Relaxed surfaces of NbH (Cccm)

Miller indices refer to the conventional cell with roughly a = 3.5 Å, b = 4.8 Å, c = 4.9 Å. A slab's termination, or an adsorbate's site, needn't be the most stable one. Unless it was free, the lattice is the bulk crystal's, which may come from another functional.

A (111) slab (12 H and 12 Nb atoms), relaxed in r2SCAN:
24
Lattice="2.9834 0 0 0.9228 5.6677 0 0 0 28.2881" pbc="T T F"
H 0.875 2.509 7.182
Nb 0.539 0.757 8.088
Nb 2.407 3.474 8.12
H 0.901 4.634 8.466
H 3.012 1.04 9.871
Nb 1.5 2.133 10.445
Nb 3.452 4.936 10.441
H 3.004 3.173 11.102
H 2.979 5.309 12.279
Nb 0.566 0.699 12.917
Nb 2.53 3.54 12.924
H 2.056 1.765 13.522
H 2.065 3.89 14.767
Nb 1.591 2.115 15.364
Nb 3.555 4.956 15.371
H 1.142 0.346 16.009
H 1.117 2.482 17.186
Nb 0.669 0.719 17.847
Nb 2.621 3.522 17.843
H 1.109 4.615 18.417
H 0.236 1.021 19.822
Nb 1.714 2.18 20.168
Nb 3.582 4.897 20.2
H 3.246 3.145 21.106

A (114) slab (20 H and 20 Nb atoms), relaxed in r2SCAN with the first 13 atoms held:
40
Lattice="2.9834 0 0 0.7079 12.3634 0 0 0 26.039" pbc="T T F"
Nb 1.384 5.853 11.331
H 2.983 1.46 11.894
H 1.846 7.642 11.894
Nb 1.277 10.733 11.894
Nb 0.461 3.249 12.457
H 0.923 5.038 13.019
Nb 3.337 8.129 13.019
H 2.768 11.22 13.019
Nb 2.522 0.645 13.582
H 2.983 2.434 14.145
Nb 2.414 5.525 14.145
H 1.846 8.616 14.145
Nb 2.307 10.405 14.708
H 2.946 12.335 7.534
Nb 0.653 1.214 8.228
H 1.999 7.394 8.339
H 0.922 3.203 8.363
H 1.753 9.773 8.606
Nb 0.441 6.128 8.861
Nb 3.184 11.023 9.145
Nb 2.427 3.536 9.653
H 0.051 0.362 9.761
Nb 2.211 8.404 10.119
Nb 1.512 0.955 10.794
H 0.914 4.048 10.769
H 2.805 10.127 10.805
Nb 1.51 2.938 15.261
H 0.894 6.029 15.284
H 2.804 12.208 15.305
Nb 1.367 7.858 15.833
H 2.95 3.652 16.269
Nb 0.584 0.368 16.462
Nb 0.516 5.341 17.047
Nb 3.174 10.072 17.28
H 2.11 0.775 17.709
Nb 2.434 2.708 17.803
H 1.656 11.296 17.833
Nb 2.345 7.656 18.245
H 0.869 3.89 18.513
H 0.801 6.377 18.765

A (151) slab (24 H and 24 Nb atoms), relaxed in r2SCAN:
48
Lattice="6.0306 0 0 -0.9339 7.5294 0 0 0 25.2977" pbc="T T F"
H 3.242 2.249 6.518
Nb 1.831 2.567 7.818
Nb 4.597 2.602 7.839
H -0.758 6.381 7.993
H 2.136 6.359 8.005
H 4.96 0.662 8.091
Nb 3.615 5.158 8.636
Nb 0.637 5.189 8.662
H 1.032 3.437 9.28
Nb 0.485 0.344 9.358
Nb 3.516 0.394 9.376
H 5.119 4.729 9.704
H 3.11 6.21 10.165
Nb 2.583 2.998 10.358
Nb 5.566 3.001 10.413
H 1.045 7.45 10.509
H 0.039 1.228 11.014
Nb 1.578 5.718 11.272
Nb 4.586 5.702 11.284
H 4.068 2.616 11.547
H 2.054 3.977 11.98
Nb 1.541 0.853 12.149
Nb 4.541 0.86 12.179
H 0.078 5.297 12.412
H 4.084 6.666 12.885
Nb 0.556 3.574 13.119
Nb 3.556 3.581 13.149
H 3.042 0.457 13.318
H 1.029 1.818 13.75
Nb 2.585 6.246 14.025
Nb -0.424 6.262 14.013
H 5.058 3.206 14.283
H 3.117 4.513 14.789
Nb 2.514 1.436 14.94
Nb 5.561 1.433 14.884
H 1.053 5.754 15.133
H 5.075 7.234 15.593
Nb 1.58 4.04 15.922
Nb 4.612 4.09 15.94
H 4.065 0.996 16.017
Nb 3.526 6.774 16.636
Nb 0.548 6.806 16.661
H 0.137 3.772 17.207
H 2.027 5.604 17.293
H 4.92 5.582 17.305
Nb 0.499 1.832 17.459
Nb 3.266 1.867 17.48
H 1.855 2.185 18.78

A (221) slab (32 H and 32 Nb atoms), relaxed in r2SCAN:
64
Lattice="2.9834 0 0 -1.1377 20.4298 0 0 0 25.6817" pbc="T T F"
H 0.85 6.625 7.522
H 1.764 16.828 7.507
Nb 0.38 0.32 7.653
H 0.844 9.043 8.146
Nb 2.372 7.722 8.297
Nb 0.316 17.946 8.259
H 1.805 19.117 8.409
Nb 0.465 5.117 8.796
H 0.857 11.446 8.819
Nb 1.43 15.362 8.826
H 0.021 1.213 9.222
Nb 1.501 2.363 9.498
Nb -0.607 12.56 9.535
H 0.002 3.533 9.708
H 0.873 13.747 9.668
Nb 0.511 9.84 9.975
Nb 1.35 20.002 10.147
H 0.043 5.865 10.475
H 0.919 16.089 10.491
Nb 1.523 7.091 10.753
Nb -0.589 17.277 10.83
H 0.038 8.303 11.067
H 0.912 18.436 11.237
Nb 2.539 4.311 11.471
Nb 0.455 14.513 11.482
H 0.022 10.601 11.698
H 2.039 0.359 11.88
Nb 1.511 11.791 12.087
Nb 0.55 1.558 12.174
H 2.043 2.739 12.517
H 0.024 12.939 12.54
Nb -0.413 9.059 12.76
Nb 0.413 19.222 12.922
H -0.024 15.342 13.142
H 2.078 5.112 13.165
Nb 0.588 6.293 13.507
Nb 1.473 16.49 13.595
H 2.082 7.492 13.801
H -0.022 17.679 13.983
Nb 1.582 3.54 14.211
Nb -0.455 13.767 14.2
H 2.071 9.845 14.445
H -0.038 19.978 14.615
Nb 2.598 0.76 14.929
Nb 0.589 11.003 14.852
H 1.094 1.987 15.206
H 2.065 12.192 15.19
Nb 1.634 8.279 15.535
Nb -0.511 18.44 15.707
H 1.136 4.318 15.974
H 2.111 14.534 16.013
Nb 0.607 15.721 16.146
Nb 2.62 5.488 16.184
H 1.117 6.638 16.459
Nb 0.673 2.734 16.886
Nb 1.554 12.919 16.856
H -0.857 16.834 16.863
H 1.178 9.164 17.273
Nb 1.749 0.129 17.385
Nb -0.316 10.335 17.423
H -0.844 19.238 17.536
Nb 0.758 7.531 18.029
H 0.288 1.226 18.159
H 1.219 11.452 18.175

A (223) slab (40 H and 40 Nb atoms), relaxed in r2SCAN:
80
Lattice="2.9834 0 0 -0.4298 25.9796 0 0 0 25.4961" pbc="T T F"
H 1.178 1.234 6.755
H 1.698 17.831 7.445
H 1.791 4.651 7.526
Nb 2.586 0.287 7.778
H -0.079 14.573 7.922
Nb 1.328 15.955 8.11
Nb 1.455 2.74 8.152
H 2.693 10.13 8.449
Nb 0.223 18.598 8.528
H 2.55 23.368 8.46
Nb 0.321 5.379 8.661
Nb 2.378 8.261 9.077
H 1.691 19.648 9.13
Nb 2.242 21.485 9.068
H 1.803 6.445 9.216
Nb 1.244 10.924 9.535
Nb 1.09 24.158 9.547
Nb 0.211 13.902 9.878
H 0.787 15.732 9.888
H 0.966 2.793 9.978
H 2.716 12.047 10.002
Nb 0.49 0.938 10.2
H 2.562 25.039 10.399
Nb 2.241 16.776 10.537
Nb 2.442 3.721 10.781
H 1.677 21.388 10.849
H 1.862 8.282 10.885
Nb 1.2 19.527 11.093
Nb 1.395 6.45 11.203
H 0.771 17.669 11.386
H 0.96 4.614 11.621
Nb 0.351 9.269 11.621
Nb 0.165 22.284 11.675
H -0.192 13.892 11.761
Nb 2.267 12.043 12.019
H 2.963 0.932 12.098
Nb 2.078 25.032 12.26
H 1.852 10.194 12.441
H 1.666 23.172 12.538
Nb 1.281 14.833 12.58
Nb 1.487 1.863 12.916
H 0.672 19.504 12.958
H 0.916 6.502 13.055
Nb 0.261 17.644 13.236
H -0.195 15.764 13.398
Nb 0.502 4.653 13.477
H -0.023 2.804 13.735
Nb 2.173 20.392 13.821
Nb 2.418 7.427 13.875
H 1.808 12.083 13.875
H 1.568 25.007 14.11
Nb 1.373 10.246 14.293
Nb 1.138 23.149 14.403
H 0.906 8.414 14.611
H 0.661 21.287 14.647
Nb 0.326 12.975 14.715
Nb 0.097 25.9 14.959
H -0.223 17.637 15.097
Nb 2.279 15.759 15.296
H 0.052 4.65 15.494
H 1.802 13.903 15.518
H 1.982 0.964 15.608
Nb 2.557 2.794 15.618
Nb 1.248 18.518 15.949
Nb 1.524 5.772 15.961
H 0.966 10.251 16.28
Nb 0.39 8.435 16.419
Nb 0.097 21.191 16.428
H 0.647 23.028 16.366
Nb 2.447 11.317 16.835
H 0.075 6.566 17.047
H -0.211 19.308 17.036
Nb 2.116 24.078 16.968
Nb 1.313 13.956 17.344
Nb 1.441 0.741 17.386
H 2.848 2.123 17.574
Nb 0.183 16.409 17.718
H 0.977 12.045 17.97
H 0.64 24.845 18.051
H 1.591 15.462 18.742

A (223) slab (20 H and 20 Nb atoms), relaxed in r2SCAN with the first 16 atoms held:
40
Lattice="2.9834 0 0 -0.2149 12.9898 0 0 0 25.2282" pbc="T T F"
Nb 2.414 3.712 10.605
H 1.846 8.351 10.873
Nb 1.384 6.495 11.141
H 0.923 4.639 11.409
Nb 0.354 9.278 11.676
H 0 0.927 11.944
Nb 2.307 12.06 12.212
H 1.846 10.204 12.48
Nb 1.492 1.853 12.748
H 0.923 6.492 13.016
Nb 0.461 4.636 13.284
H 0 2.78 13.552
Nb 2.414 7.419 13.82
H 1.846 12.058 14.088
Nb 1.384 10.201 14.355
H 0.923 8.345 14.623
H 1.138 1.209 6.671
H 1.774 4.695 7.442
Nb 2.547 0.241 7.673
Nb 1.438 2.753 8.011
H 2.73 10.266 8.453
Nb 0.303 5.433 8.577
H 1.785 6.563 9.091
Nb 2.427 8.393 9.103
Nb 1.275 11.115 9.495
H 0.939 2.765 9.827
Nb 0.48 0.91 10.061
H 2.751 12.026 10.33
Nb 0.354 12.965 14.877
H 0.044 4.654 15.269
H 2.029 0.987 15.534
Nb 2.575 2.811 15.456
Nb 1.515 5.712 15.843
H 0.908 10.159 16.302
Nb 0.396 8.332 16.43
Nb 2.38 11.176 16.925
H 0.058 6.441 16.973
Nb 1.463 0.835 17.301
H 2.866 2.226 17.43
H 0.902 11.958 17.996

A (112) slab (14 H and 14 Nb atoms), relaxed in r2SCAN with the first 9 atoms held:
28
Lattice="2.9834 0 0 -1.1377 7.5013 0 0 0 27.7698" pbc="T T F"
Nb 1.492 1.605 12.029
H 0 2.407 12.957
Nb 0.461 4.282 12.957
H 0.923 6.158 12.957
Nb -0.569 6.96 13.885
H 2.061 0.261 14.813
Nb 2.522 2.136 14.813
H 0 4.012 14.813
Nb 1.492 4.814 15.741
H 1.859 5.234 7.146
Nb 1.541 3.27 7.669
Nb 0.394 5.809 8.349
Nb 0.43 1.024 9.222
H 1.863 6.672 9.159
H 0.946 2.85 9.387
Nb 2.403 3.773 10.18
H 0.005 0.822 11.08
H 0.932 4.562 11.123
Nb 1.369 6.443 11.079
H -0.018 5.623 16.64
H 2.086 1.9 16.683
Nb 0.435 7.495 16.684
Nb 0.581 2.675 17.674
Nb -0.557 5.324 18.408
H 2.098 3.415 18.772
Nb 2.423 0.335 19.184
H 0.899 1.627 19.388
H -0.242 6.691 19.869

A (221) slab (16 H and 16 Nb atoms), relaxed in r2SCAN with the first 12 atoms held:
32
Lattice="2.9834 0 0 0.9228 10.2149 0 0 0 25.341" pbc="T T F"
Nb 1.492 7.07 10.797
H 2.983 8.249 11.137
Nb 2.522 4.319 11.478
H 2.061 0.39 11.819
Nb 0.569 1.569 12.159
H 2.061 2.747 12.5
Nb 2.522 9.033 12.841
H 2.061 5.104 13.182
Nb 0.569 6.282 13.522
H 2.061 7.461 13.863
Nb 1.599 3.532 14.204
H 2.061 9.817 14.544
H 0.828 6.616 7.469
Nb 0.406 0.344 7.615
Nb 2.364 7.734 8.223
H 0.872 8.913 8.332
Nb 0.485 5.137 8.774
H 3.012 1.254 9.171
Nb 1.51 2.396 9.475
H 2.995 3.564 9.706
Nb 3.436 9.816 10.093
H 2.996 5.871 10.45
Nb 2.632 0.773 14.886
H 1.128 1.973 15.18
Nb 1.581 8.239 15.611
H 1.208 4.341 16.003
Nb 2.687 5.532 16.098
Nb 0.664 2.72 16.838
H 1.225 6.654 16.793
Nb 1.762 0.115 17.339
H 1.231 9.011 17.45
H 0.303 1.208 18.112

A (313) slab (24 H and 24 Nb atoms), relaxed in r2SCAN:
48
Lattice="6.0306 0 0 1.0194 7.3807 0 0 0 25.5095" pbc="T T F"
H 3.191 0.385 7.223
H 6.215 2.778 7.634
Nb 1.592 1.406 7.865
Nb 4.64 1.591 7.895
H 3.13 5.1 8.024
Nb 4.529 6.34 8.638
H 5.096 0.006 8.745
Nb 1.637 6.255 8.664
H 2.024 2.557 9.251
Nb 6.524 3.643 9.474
Nb 3.514 3.724 9.491
H 5.059 4.844 9.647
H 1.985 7.215 10.238
Nb 2.51 1.027 10.404
Nb 5.505 1.061 10.406
H 3.989 2.262 10.67
H 0.98 4.569 11.101
Nb 2.501 5.761 11.344
Nb 5.497 5.769 11.333
H 3.995 6.948 11.614
H 5.994 1.96 12.066
Nb 1.471 3.14 12.283
Nb 4.487 3.15 12.286
H 2.977 4.313 12.569
H 6.026 6.702 12.94
Nb 0.482 0.495 13.226
Nb 3.497 0.484 13.224
H 1.99 1.674 13.444
H 5.008 4.067 13.895
Nb 3.506 5.246 14.176
Nb 6.502 5.254 14.166
H 1.992 6.446 14.409
H 3.995 1.372 14.84
Nb 2.479 2.573 15.104
Nb 5.474 2.607 15.105
H 0.988 3.8 15.272
H 3.944 6.171 15.862
Nb 5.49 7.291 16.019
Nb 2.479 7.372 16.035
H 5.96 1.077 16.258
H 2.888 3.628 16.764
Nb 1.336 4.759 16.846
Nb 4.474 4.674 16.871
H 5.873 5.915 17.485
Nb 3.344 2.043 17.614
Nb 0.361 2.228 17.645
H 1.769 0.856 17.876
H 4.792 3.249 18.286

A (110) slab (24 H and 24 Nb atoms), relaxed in r2SCAN:
48
Lattice="2.9834 0 0 0 9.813 0 0 0 31.8023" pbc="T T F"
H 2.885 6.099 7.233
H 2.885 8.621 7.233
Nb 1.433 7.36 7.713
Nb 2.524 4.954 8.845
Nb 2.524 9.765 8.845
H 2.082 1.257 10.148
H 2.082 3.65 10.148
Nb 0.6 2.453 10.203
Nb 0.586 7.36 10.243
H 2.097 6.108 10.266
H 2.097 8.612 10.266
Nb 1.622 0.031 11.64
Nb 1.622 4.876 11.64
Nb 2.631 2.453 13.049
H 1.14 6.124 13.042
H 1.14 8.596 13.042
H 1.142 1.235 13.074
H 1.142 3.672 13.074
Nb 2.633 7.36 13.089
Nb 0.676 -0.001 14.484
Nb 0.676 4.907 14.484
H 0.212 1.224 15.9
Nb 1.704 2.453 15.903
H 0.212 3.682 15.9
H 0.217 6.131 15.902
Nb 1.709 7.36 15.899
H 0.217 8.589 15.902
Nb 2.738 0.001 17.318
Nb 2.738 4.906 17.318
Nb 0.78 2.453 18.713
H 2.272 6.141 18.728
H 2.272 8.578 18.728
H 2.273 1.217 18.76
H 2.273 3.689 18.76
Nb 0.783 7.36 18.753
Nb 1.792 4.937 20.163
Nb 1.792 9.782 20.163
H 1.316 1.201 21.537
H 1.316 3.705 21.537
Nb 2.827 2.453 21.559
Nb 2.813 7.36 21.599
H 1.331 6.163 21.654
H 1.331 8.556 21.654
Nb 0.889 0.048 22.957
Nb 0.889 4.859 22.957
Nb 1.98 2.453 24.089
H 0.528 1.192 24.569
H 0.528 3.714 24.569

A (112) slab (28 H and 28 Nb atoms), relaxed in r2SCAN:
56
Lattice="2.9834 0 0 0.7079 15.0025 0 0 0 27.7698" pbc="T T F"
H 1.909 5.308 7.185
Nb 1.563 3.355 7.697
H 0.882 14.642 7.835
H 0.887 12.223 8.337
Nb 0.446 5.828 8.414
Nb 2.34 13.516 8.537
H 2.698 10.456 8.999
H 1.913 6.721 9.209
Nb 0.433 1.038 9.251
Nb 2.389 8.561 9.346
H 0.979 2.863 9.406
Nb 1.248 11.236 10.072
Nb 2.428 3.776 10.221
H 2.721 12.041 11.029
Nb 3.214 13.948 11.038
H 2.984 0.834 11.11
Nb 1.415 6.422 11.117
H 1.857 8.289 11.118
H 0.96 4.545 11.179
Nb 3.331 9.119 12.004
Nb 1.485 1.607 12.071
H 1.845 9.931 12.909
Nb 2.296 11.795 12.893
H 2.756 13.676 12.924
H 2.975 2.4 13.009
Nb 0.477 4.27 13.013
H 0.923 6.149 12.966
Nb 2.414 6.96 13.885
Nb 1.277 14.461 13.885
H 2.073 0.244 14.846
H 0.923 7.771 14.804
Nb 1.369 9.65 14.757
H 1.854 11.52 14.761
Nb 2.533 2.124 14.876
H 2.984 3.989 14.861
Nb 3.344 12.313 15.698
Nb 1.498 4.801 15.766
H 0.886 9.375 16.591
H 2.108 1.879 16.741
H 2.971 5.631 16.652
Nb 0.431 7.498 16.652
H 1.845 13.086 16.66
Nb 2.323 14.975 16.732
Nb 2.401 10.144 17.548
Nb 0.598 2.684 17.698
Nb 2.44 5.358 18.424
H 0.867 11.057 18.364
Nb 1.412 12.882 18.519
H 2.916 7.199 18.561
H 2.131 3.464 18.771
Nb 2.489 0.404 19.233
H 0.959 1.697 19.432
Nb 1.4 8.092 19.356
H 1.672 14.281 19.934
Nb 3.266 10.565 20.073
H 2.92 8.612 20.584
